Relaxed surfaces of SrBe11As2P6 (I-4m2)

Miller indices refer to the conventional cell with roughly a = 3.6 Å, c = 43.4 Å. A slab's termination, or an adsorbate's site, needn't be the most stable one. Unless it was free, the lattice is the bulk crystal's, which may come from another functional.

A (001) slab (2 As, 11 Be, 6 P and 1 Sr atoms), relaxed in r2SCAN+rVV10 with the first 11 atoms held:
20
Lattice="3.6292 0 0 0 3.6292 0 0 0 35.2893" pbc="T T F"
P 0 0 12.241
Be 1.815 0 13.514
P 1.815 1.815 14.781
Be 0 1.815 15.963
Be 1.815 0 16.142
P 0 0 17.325
Be 0 1.815 18.593
P 1.815 1.815 19.861
Be 1.815 0 21.043
Be 0 1.815 21.222
P 0 0 22.405
Sr 0 0 7.783
As 1.815 1.815 9.592
Be 1.815 0 10.934
Be 0 1.815 11.019
Be 1.815 0 23.686
P 1.815 1.815 24.944
Be 0 1.815 26.218
Be 1.815 0 26.282
As 0 0 27.756

A (109) slab (8 As, 44 Be, 24 P and 4 Sr atoms), relaxed in r2SCAN+rVV10 with the first 38 atoms held:
80
Lattice="3.6292 0 0 -1.8146 27.2273 0 0 0 25.9965" pbc="T T F"
Be 0 3.563 10.652
Be 1.815 6.612 10.669
Be 1.815 12.996 10.92
Be 0 16.045 10.937
Be 1.815 19.134 10.985
As 0 25.479 11.206
P 0 1.456 11.34
P 1.815 4.577 11.412
P 0 7.701 11.486
Sr 1.815 22.874 11.52
P 1.815 10.819 11.555
P 0 13.943 11.629
P 1.815 17.063 11.7
As 0 20.268 11.835
Be 1.815 26.544 12.004
Be 0 5.666 12.228
Be 1.815 8.716 12.246
Be 0 11.765 12.264
Be 0 18.115 12.489
Be 0 25.525 13.508
Be 0 1.387 13.556
Be 1.815 4.435 13.573
Be 1.815 10.82 13.823
Be 0 13.868 13.841
Be 1.815 16.957 13.889
As 0 23.302 14.11
P 1.815 26.507 14.244
P 1.815 2.4 14.315
P 0 5.524 14.389
Sr 1.815 20.697 14.424
P 1.815 8.642 14.459
P 0 11.766 14.533
P 1.815 14.886 14.604
As 0 18.091 14.739
Be 1.815 24.367 14.908
Be 0 3.489 15.132
Be 1.815 6.539 15.15
Be 0 9.588 15.168
Be 1.815 2.614 8.019
Be 1.815 8.855 8.078
As 1.815 0.436 8.165
Be 1.815 21.399 8.308
P 0 3.562 8.39
Be 0 5.631 8.372
P 1.815 6.754 8.38
P 0 9.843 8.435
Be 1.815 15.048 8.428
As 0 22.537 8.611
P 1.815 12.96 8.654
P 0 16.058 8.684
Be 0 18.119 8.653
P 1.815 19.304 8.667
Sr 1.815 25.262 8.696
Be 0 1.395 9.116
Be 0 7.918 9.381
Be 1.815 10.933 9.355
Be 0 13.793 9.443
Be 0 20.442 9.614
Be 1.815 0.489 10.56
Be 0 15.893 15.475
Be 1.815 2.194 16.431
Be 0 23.323 16.433
Be 1.815 26.346 16.51
Be 1.815 8.819 16.676
Be 0 11.745 16.782
Be 1.815 14.869 16.828
P 1.815 24.295 17.115
As 0 21.039 17.242
Sr 1.815 18.35 17.311
P 1.815 0.242 17.35
P 0 3.342 17.402
P 1.815 6.564 17.388
P 0 9.662 17.416
Be 1.815 4.51 17.457
Be 1.815 22.198 17.505
Be 0 7.581 17.649
P 1.815 12.786 17.617
Be 0 1.239 17.715
As 0 15.942 17.777
Be 0 13.772 18.023

A (107) slab (8 As, 44 Be, 24 P and 4 Sr atoms), relaxed in r2SCAN+rVV10 with the first 30 atoms held:
80
Lattice="3.6292 0 0 -1.8146 25.2181 0 0 0 28.1028" pbc="T T F"
Be 1.815 6.198 11.988
As 0 13.526 12.06
P 1.815 10.327 12.296
Be 0 25.045 12.475
P 0 7.219 12.584
Be 1.815 22.015 12.809
P 1.815 4.107 12.87
Be 0 11.463 12.958
Be 0 18.94 13.117
P 0 1.002 13.16
P 0 23.109 13.447
Be 0 5.129 13.466
P 1.815 20.001 13.735
Be 1.815 2.098 13.799
As 0 16.802 13.97
Be 1.815 24.285 14.132
Be 1.815 10.474 14.482
Sr 1.815 14.25 14.583
Be 1.815 17.951 14.641
Be 0 7.399 14.79
Be 1.815 4.369 15.124
As 0 11.698 15.195
P 1.815 8.499 15.431
Be 0 23.217 15.61
P 0 5.391 15.719
Be 1.815 20.187 15.944
P 1.815 2.279 16.005
Be 0 9.635 16.093
Be 0 17.112 16.252
P 1.815 24.393 16.296
As 0 20.5 7.506
Sr 1.815 18.094 8.277
Be 1.815 14.225 8.44
Be 1.815 21.231 8.374
As 0 15.393 8.61
P 1.815 12.189 9.044
Be 0 11.014 9.157
Be 1.815 7.933 9.259
P 0 8.963 9.393
Be 1.815 1.764 9.633
P 1.815 5.891 9.745
Be 0 13.432 9.84
Be 0 20.735 9.83
P 0 2.783 9.881
P 0 24.932 10.179
Be 1.815 23.823 10.258
Be 0 6.812 10.427
P 1.815 21.76 10.526
Be 1.815 3.965 10.674
As 0 18.628 10.82
Be 0 0.986 11.045
Be 1.815 12.301 11.386
Sr 1.815 16.12 11.443
Be 0 9.178 11.622
Be 1.815 19.754 11.56
P 0 21.292 16.546
Be 0 3.316 16.644
P 1.815 18.171 16.834
Be 1.815 0.34 16.974
As 0 14.864 17.139
Be 1.815 22.46 17.23
Be 1.815 8.741 17.623
Sr 1.815 12.218 17.739
Be 1.815 16.048 17.859
Be 0 5.647 17.956
Be 1.815 2.725 18.201
As 0 9.912 18.423
P 1.815 6.772 18.66
Be 0 21.355 18.679
P 0 3.662 18.838
Be 0 7.798 18.947
Be 1.815 18.318 19.117
P 1.815 0.593 19.183
Be 0 1.627 19.324
Be 0 15.745 19.258
Be 0 23.767 19.43
P 1.815 22.615 19.497
P 0 19.545 19.818
P 1.815 16.389 19.993
Be 1.815 20.565 20.063

A (105) slab (8 As, 44 Be, 24 P and 4 Sr atoms), relaxed in r2SCAN+rVV10 with the first 45 atoms held:
80
Lattice="3.6292 0 0 -1.8146 23.5993 0 0 0 31.3178" pbc="T T F"
Sr 1.815 18.018 11.996
Be 0 8.83 12.101
P 0 4.699 12.346
Be 1.815 14.262 12.398
Be 0 0.484 12.557
Be 1.815 5.87 12.834
As 0 15.57 12.943
P 1.815 1.653 13.043
Be 0 11.256 13.111
Be 0 21.077 13.27
Be 0 2.91 13.567
P 1.815 12.431 13.601
P 1.815 22.21 13.742
Be 1.815 8.297 13.845
Be 0 13.644 14.106
P 0 9.389 14.3
As 0 19.071 14.401
Be 1.815 20.299 14.912
P 1.815 6.343 14.997
Be 1.815 2.047 15.173
Sr 1.815 16.623 15.347
Be 0 7.434 15.451
P 0 3.304 15.697
Be 1.815 12.866 15.748
Be 1.815 22.688 15.907
Be 1.815 4.474 16.184
As 0 14.175 16.293
P 1.815 0.258 16.394
Be 0 9.86 16.462
Be 0 19.682 16.621
Be 0 1.514 16.917
P 1.815 11.036 16.951
P 1.815 20.815 17.092
Be 1.815 6.902 17.195
Be 0 12.249 17.456
P 0 7.994 17.65
As 0 17.676 17.751
P 1.815 4.947 18.347
Be 1.815 18.904 18.262
Be 1.815 0.652 18.524
Sr 1.815 15.228 18.697
Be 0 6.039 18.802
P 0 1.908 19.047
Be 1.815 11.471 19.098
Be 1.815 21.292 19.257
As 0 22.002 7.594
Be 1.815 22.876 8.453
Sr 1.815 19.736 8.608
Be 1.815 15.81 9.249
As 0 16.982 9.26
Be 0 22.416 9.885
P 1.815 13.869 10.13
Be 0 12.736 10.375
P 1.815 23.53 10.463
Be 0 15.238 10.723
Be 1.815 9.687 10.901
P 0 10.752 10.91
As 0 20.351 11.095
Be 1.815 21.658 11.524
P 1.815 7.743 11.665
Be 1.815 3.603 12.165
Be 1.815 3.161 19.573
As 0 12.876 19.694
Be 0 8.553 19.815
Be 0 18.555 19.787
P 0 22.45 19.753
Be 0 0.139 20.222
Be 1.815 5.714 20.419
P 1.815 9.762 20.439
Be 0 10.852 20.542
P 1.815 19.293 20.472
P 0 6.709 20.953
P 1.815 3.733 21.734
Be 0 4.779 21.725
Be 0 22.859 21.831
Be 1.815 20.461 22.188
Be 1.815 1.766 22.254
P 0 0.616 22.471
P 0 21.15 23.259
Be 1.815 22.313 23.328
